Relaxed structures: Fm-3m RbF(100) on P-4m2 AlInP2(112) [zincblende (110)]

6 cells of RbF(100) on 2 of AlInP2(112), with [011] along [11-1]; the film is strained by +1.5% and −4.6% in the plane and +0.8% along its normal. The learned potential PET-MAD placed the film on the substrate, for up to three pairs of terminations. DFT then relaxed up to 6 Å on each side of the interface, with the rest of the substrate held and the rest of the film rigid, and the same atoms of each slab alone.

The interface (18 Al, 42 F, 18 In, 36 P and 42 Rb atoms), relaxed in r2SCAN+rVV10:
156
Lattice="0 8.0216 0 -11.3126 0 0 0 0 50.4" pbc="T T F"
P -7.132 5.844 6.896
P -1.476 5.844 6.896
P -7.332 2.04 7.059
P -1.676 2.04 7.059
Al -6.079 3.911 7.622
Al -0.423 3.911 7.622
In -6.048 7.989 7.576
In -0.392 7.989 7.576
Al -8.498 1.945 9.12
Al -2.841 1.945 9.12
P -9.918 3.85 9.098
P -4.262 3.85 9.098
In -8.487 5.938 9.072
In -2.831 5.938 9.072
P -9.89 0.022 9.29
P -4.234 0.022 9.29
P -7.088 1.855 11.073
P -1.431 1.855 11.073
In -5.681 3.963 11.215
In -0.025 3.963 11.215
P -7.113 6.053 11.243
P -1.456 6.053 11.243
Al -5.671 7.956 11.206
Al -0.015 7.956 11.206
P -9.899 7.875 13.097
P -4.242 7.875 13.097
In -8.485 1.949 13.187
In -2.828 1.949 13.187
Al -8.485 5.96 13.187
Al -2.828 5.96 13.187
P -9.899 4.045 13.277
P -4.242 4.045 13.277
P -7.07 5.881 15.103
P -1.414 5.881 15.103
Al -5.656 3.966 15.193
Al 0 3.966 15.193
In -5.656 7.977 15.193
In 0 7.977 15.193
P -7.07 2.051 15.283
P -1.414 2.051 15.283
P -9.899 3.887 17.108
P -4.242 3.887 17.108
Al -8.485 1.972 17.198
Al -2.828 1.972 17.198
In -8.485 5.983 17.198
In -2.828 5.983 17.198
P -9.899 0.057 17.288
P -4.242 0.057 17.288
P -7.08 1.873 19.123
P -1.466 1.88 19.149
In -5.66 3.968 19.193
In -0.039 3.971 19.16
Al -5.636 7.997 19.23
Al -0.026 7.999 19.167
P -7.057 6.082 19.288
P -1.442 6.081 19.312
P -9.884 7.904 21.058
P -9.862 4.081 21.218
Al -8.46 6.008 21.224
P -4.278 7.895 21.215
In -8.457 1.963 21.267
In -2.852 1.959 21.312
P -4.244 4.083 21.327
Al -2.84 6.009 21.274
Al -0.346 4.021 22.677
Al -6.1 4.035 22.771
In -0.356 7.96 22.795
In -5.892 7.955 23.208
P -7.364 5.895 23.284
P -1.606 5.863 23.31
P -7.165 2.106 23.415
P -1.403 2.107 23.437
F -5.04 7.886 25.147
Rb -3.186 1.967 26.401
Rb -3.18 5.913 26.416
Rb -10.745 1.936 26.54
Rb -10.75 5.944 26.525
F -5.102 3.939 26.643
Rb -7.04 5.885 26.602
Rb -7.039 1.982 26.679
F -1.329 3.942 26.715
F -1.35 7.95 26.683
F -8.885 3.939 26.789
F -8.831 7.946 26.755
F -3.293 1.887 29.318
F -3.286 5.98 29.335
F -10.789 1.941 29.414
F -6.977 1.899 29.439
Rb -5.109 3.937 29.4
Rb -1.382 3.932 29.399
F -10.795 5.927 29.407
F -6.976 5.969 29.405
Rb -8.936 7.939 29.446
Rb -1.345 7.947 29.391
Rb -8.909 3.939 29.465
Rb -5.125 7.941 29.504
Rb -10.79 1.928 32.229
Rb -7.019 1.928 32.229
Rb -3.248 1.928 32.229
F -8.904 3.933 32.229
F -5.133 3.933 32.229
F -1.363 3.933 32.229
Rb -10.79 5.939 32.229
Rb -7.019 5.939 32.229
Rb -3.248 5.939 32.229
F -8.904 7.944 32.229
F -5.133 7.944 32.229
F -1.363 7.944 32.229
F -10.79 1.928 35.047
F -7.019 1.928 35.047
F -3.248 1.928 35.047
Rb -8.904 3.933 35.047
Rb -5.133 3.933 35.047
Rb -1.363 3.933 35.047
F -10.79 5.939 35.047
F -7.019 5.939 35.047
F -3.248 5.939 35.047
Rb -8.904 7.944 35.047
Rb -5.133 7.944 35.047
Rb -1.363 7.944 35.047
Rb -10.79 1.928 37.864
Rb -7.019 1.928 37.864
Rb -3.248 1.928 37.864
F -8.904 3.933 37.864
F -5.133 3.933 37.864
F -1.363 3.933 37.864
Rb -10.79 5.939 37.864
Rb -7.019 5.939 37.864
Rb -3.248 5.939 37.864
F -8.904 7.944 37.864
F -5.133 7.944 37.864
F -1.363 7.944 37.864
F -10.785 1.933 40.71
F -7.014 1.933 40.71
F -3.243 1.933 40.71
Rb -8.896 3.94 40.676
Rb -5.125 3.94 40.676
Rb -1.354 3.94 40.676
F -10.785 5.944 40.71
F -7.014 5.944 40.71
F -3.243 5.944 40.71
Rb -8.896 7.951 40.676
Rb -5.125 7.951 40.676
Rb -1.354 7.951 40.676
F -8.905 3.932 43.444
F -5.134 3.932 43.444
F -1.363 3.932 43.444
F -8.905 7.943 43.444
F -5.134 7.943 43.444
F -1.363 7.943 43.444
Rb -10.79 1.928 43.504
Rb -7.019 1.928 43.504
Rb -3.248 1.928 43.504
Rb -10.79 5.939 43.504
Rb -7.019 5.939 43.504
Rb -3.248 5.939 43.504

The strained slab of Fm-3m RbF(100) alone (42 F and 42 Rb atoms), relaxed in r2SCAN+rVV10:
84
Lattice="0 8.0216 0 -11.3126 0 0 0 0 30.24" pbc="T T F"
Rb -10.79 1.926 6.661
Rb -7.019 1.926 6.661
Rb -3.248 1.926 6.661
F -8.905 3.931 6.722
F -5.134 3.931 6.722
F -1.363 3.931 6.722
Rb -10.79 5.937 6.661
Rb -7.019 5.937 6.661
Rb -3.248 5.937 6.661
F -8.905 7.942 6.722
F -5.134 7.942 6.722
F -1.363 7.942 6.722
F -10.79 1.927 9.462
F -7.02 1.927 9.462
F -3.249 1.927 9.462
Rb -8.905 3.932 9.492
Rb -5.134 3.932 9.492
Rb -1.363 3.932 9.492
F -10.79 5.938 9.462
F -7.02 5.938 9.462
F -3.249 5.938 9.462
Rb -8.905 7.942 9.492
Rb -5.134 7.942 9.492
Rb -1.363 7.942 9.492
Rb -10.79 1.925 12.304
Rb -7.019 1.925 12.304
Rb -3.248 1.925 12.304
F -8.904 3.931 12.304
F -5.133 3.931 12.304
F -1.362 3.931 12.304
Rb -10.79 5.936 12.304
Rb -7.019 5.936 12.304
Rb -3.248 5.936 12.304
F -8.904 7.942 12.304
F -5.133 7.942 12.304
F -1.362 7.942 12.304
F -10.79 1.925 15.121
F -7.019 1.925 15.121
F -3.248 1.925 15.121
Rb -8.904 3.931 15.121
Rb -5.133 3.931 15.121
Rb -1.362 3.931 15.121
F -10.79 5.936 15.121
F -7.019 5.936 15.121
F -3.248 5.936 15.121
Rb -8.904 7.942 15.121
Rb -5.133 7.942 15.121
Rb -1.362 7.942 15.121
Rb -10.79 1.925 17.938
Rb -7.019 1.925 17.938
Rb -3.248 1.925 17.938
F -8.904 3.931 17.938
F -5.133 3.931 17.938
F -1.362 3.931 17.938
Rb -10.79 5.936 17.938
Rb -7.019 5.936 17.938
Rb -3.248 5.936 17.938
F -8.904 7.942 17.938
F -5.133 7.942 17.938
F -1.362 7.942 17.938
F -10.785 1.931 20.785
F -7.014 1.931 20.785
F -3.243 1.931 20.785
Rb -8.896 3.938 20.751
Rb -5.125 3.938 20.751
Rb -1.354 3.938 20.751
F -10.785 5.942 20.785
F -7.014 5.942 20.785
F -3.243 5.942 20.785
Rb -8.896 7.949 20.751
Rb -5.125 7.949 20.751
Rb -1.354 7.949 20.751
F -8.905 3.93 23.518
F -5.134 3.93 23.518
F -1.363 3.93 23.518
F -8.905 7.941 23.518
F -5.134 7.941 23.518
F -1.363 7.941 23.518
Rb -10.79 1.925 23.579
Rb -7.019 1.925 23.579
Rb -3.248 1.925 23.579
Rb -10.79 5.936 23.579
Rb -7.019 5.936 23.579
Rb -3.248 5.936 23.579
